Relaxed surfaces of CsGaSe2 (C2/c)

Miller indices refer to the conventional cell with roughly a = 11.0 Å, b = 11.0 Å, c = 16.7 Å, beta = 99.4°. A slab's termination, or an adsorbate's site, needn't be the most stable one. Unless it was free, the lattice is the bulk crystal's, which may come from another functional.

A (001) slab (8 Cs, 8 Ga and 16 Se atoms), relaxed in r2SCAN+rVV10:
32
Lattice="7.7916 0 0 0.0001 7.7916 0 0 0 30.2712" pbc="T T F"
Se 2.925 5.845 8.14
Se 2.923 1.949 8.201
Cs 6.818 1.949 8.624
Cs 6.817 5.845 8.664
Ga 2.923 3.927 9.623
Ga 2.923 7.762 9.623
Se 0.93 0.058 10.983
Se 4.915 0.059 10.986
Se 0.93 3.84 10.983
Se 4.915 3.839 10.985
Ga 1.001 5.845 12.29
Ga 4.845 5.845 12.29
Cs 2.919 1.949 13.412
Cs 6.822 1.949 13.464
Se 6.818 5.845 13.736
Se 2.923 5.845 13.784
Se 0.973 1.947 16.535
Se 4.869 1.947 16.487
Cs 0.969 5.843 16.807
Cs 4.872 5.843 16.859
Ga 2.947 1.947 17.981
Ga 6.791 1.947 17.981
Se 2.877 3.953 19.286
Se 6.862 3.952 19.288
Se 2.877 7.733 19.285
Se 6.862 7.734 19.288
Ga 4.868 0.029 20.648
Ga 4.869 3.864 20.648
Cs 0.974 1.947 21.607
Cs 0.973 5.843 21.647
Se 4.867 1.947 22.131
Se 4.868 5.843 22.07

A (110) slab (16 Cs, 16 Ga and 32 Se atoms), relaxed in r2SCAN+rVV10:
64
Lattice="7.7916 0 0 -1.952 16.7091 0 0 0 33.0767" pbc="T T F"
Se -0.072 4.914 8.301
Se 3.967 4.906 8.299
Ga 1.946 3.886 8.778
Cs 5.844 2.089 9.766
Se 1.945 1.835 9.939
Ga 0.007 5.89 10.506
Ga 3.892 5.878 10.506
Se 1.957 7.323 10.828
Se 5.838 7.299 10.796
Cs 3.895 10.292 11.133
Cs -0.003 10.152 11.236
Cs -0.003 15.302 11.345
Se 3.893 15.481 11.438
Ga 1.946 3.015 12.108
Se -0.083 4.27 12.281
Se 3.979 4.263 12.283
Se 1.904 12.564 13.012
Se 5.884 12.566 13.014
Ga 3.894 13.978 13.212
Se 1.946 1.306 13.816
Cs 5.844 1.508 13.775
Cs 1.947 6.403 14.512
Cs 5.844 6.45 14.514
Se 3.893 9.519 14.678
Se -0.002 9.554 14.74
Ga 1.97 11.021 14.856
Ga 5.817 11.021 14.857
Cs -0.002 14.702 15.326
Se 3.892 15.055 15.414
Ga 1.947 2.46 15.981
Se -0.064 3.762 16.061
Se 3.957 3.763 16.062
Se 1.883 12.036 17.015
Se 5.904 12.037 17.016
Ga 3.893 13.339 17.096
Se 1.948 0.743 17.663
Cs 5.842 1.096 17.75
Ga 0.022 4.778 18.219
Ga 3.87 4.778 18.221
Se 5.842 6.245 18.337
Se 1.946 6.28 18.399
Cs -0.004 9.349 18.562
Cs 3.892 9.396 18.565
Cs -0.005 14.291 19.302
Se 3.894 14.493 19.261
Ga 1.946 1.821 19.864
Se -0.044 3.233 20.062
Se 3.936 3.234 20.064
Se 1.861 11.536 20.794
Se 5.923 11.529 20.796
Ga 3.894 12.784 20.969
Se 1.947 0.318 21.639
Cs 5.842 0.497 21.731
Cs 5.843 5.647 21.841
Cs 1.945 5.507 21.943
Se 3.883 8.476 22.249
Se 0.002 8.5 22.281
Ga 1.948 9.921 22.571
Ga 5.833 9.909 22.57
Se 3.895 13.963 23.138
Cs -0.005 13.709 23.31
Ga 3.894 11.913 24.299
Se 1.873 10.893 24.777
Se 5.911 10.885 24.775

A (10-1) slab (24 Cs, 24 Ga and 48 Se atoms), relaxed in r2SCAN+rVV10:
96
Lattice="11.0189 0 0 0 18.5362 0 0 0 31.3259" pbc="T T F"
Se 3.698 2.089 8.117
Se 1.811 11.357 8.117
Ga 2.656 3.758 9.297
Cs 4.337 9.22 9.333
Ga 2.854 13.026 9.297
Cs 1.173 18.488 9.333
Cs 8.648 5.798 9.536
Se 3.536 5.896 9.542
Cs 7.881 15.066 9.536
Se 1.973 15.164 9.542
Se 10.1 8.956 9.695
Se 6.428 18.224 9.695
Ga 5.016 1.464 10.125
Ga 0.494 10.732 10.125
Se 0.677 3.403 10.54
Se 4.833 12.671 10.54
Se 6.34 3.38 10.778
Se 10.188 12.648 10.778
Ga 4.897 5.148 11.439
Ga 0.612 14.416 11.439
Cs 8.976 1.175 11.792
Cs 7.552 10.443 11.792
Se 3.44 0.925 11.989
Se 6.16 7.14 12.014
Se 2.07 10.193 11.989
Se 10.368 16.408 12.014
Cs 0.657 6.838 12.068
Cs 4.852 16.106 12.068
Ga 2.073 2.829 12.523
Ga 3.436 12.097 12.523
Se 8.942 4.628 13.078
Se 7.586 13.896 13.078
Se 3.412 4.669 13.266
Se 2.098 13.937 13.266
Ga 7.602 6.451 13.875
Ga 8.926 15.719 13.875
Cs 6.197 2.444 14.281
Cs 10.332 11.712 14.281
Se 0.628 2.182 14.354
Se 4.881 11.45 14.354
Se 8.937 8.385 14.466
Se 7.591 17.653 14.466
Cs 3.412 8.086 14.578
Cs 2.098 17.354 14.578
Ga 10.286 4.114 14.992
Ga 6.243 13.382 14.992
Se 0.757 5.861 15.663
Se 6.117 5.861 15.663
Se 4.752 15.129 15.663
Se 10.411 15.129 15.663
Ga 10.286 7.608 16.334
Ga 6.243 16.877 16.334
Cs 3.412 3.637 16.748
Cs 2.098 12.905 16.748
Se 8.937 3.338 16.86
Se 7.591 12.606 16.86
Cs 10.332 0.01 17.045
Se 4.881 0.273 16.972
Cs 6.197 9.279 17.045
Se 0.628 9.541 16.972
Ga 7.602 5.271 17.451
Ga 8.926 14.54 17.451
Se 3.412 7.054 18.06
Se 2.098 16.322 18.06
Se 8.942 7.095 18.248
Se 7.586 16.363 18.248
Ga 2.073 8.894 18.802
Ga 3.436 18.162 18.802
Se 2.07 1.53 19.337
Se 6.16 4.583 19.311
Cs 0.657 4.885 19.258
Se 3.44 10.798 19.337
Se 10.368 13.851 19.311
Cs 4.852 14.153 19.258
Cs 7.552 1.28 19.534
Cs 8.976 10.548 19.534
Ga 4.897 6.574 19.887
Ga 0.612 15.843 19.887
Se 6.34 8.343 20.548
Se 10.188 17.611 20.548
Se 0.677 8.32 20.786
Se 4.833 17.588 20.786
Ga 0.494 0.991 21.201
Ga 5.016 10.259 21.201
Se 10.1 2.767 21.631
Se 6.428 12.035 21.631
Se 3.536 5.827 21.784
Cs 8.648 5.925 21.79
Se 1.973 15.095 21.784
Cs 7.881 15.193 21.79
Cs 4.337 2.503 21.993
Ga 2.656 7.964 22.029
Cs 1.173 11.771 21.993
Ga 2.854 17.233 22.029
Se 1.811 0.366 23.209
Se 3.698 9.634 23.209
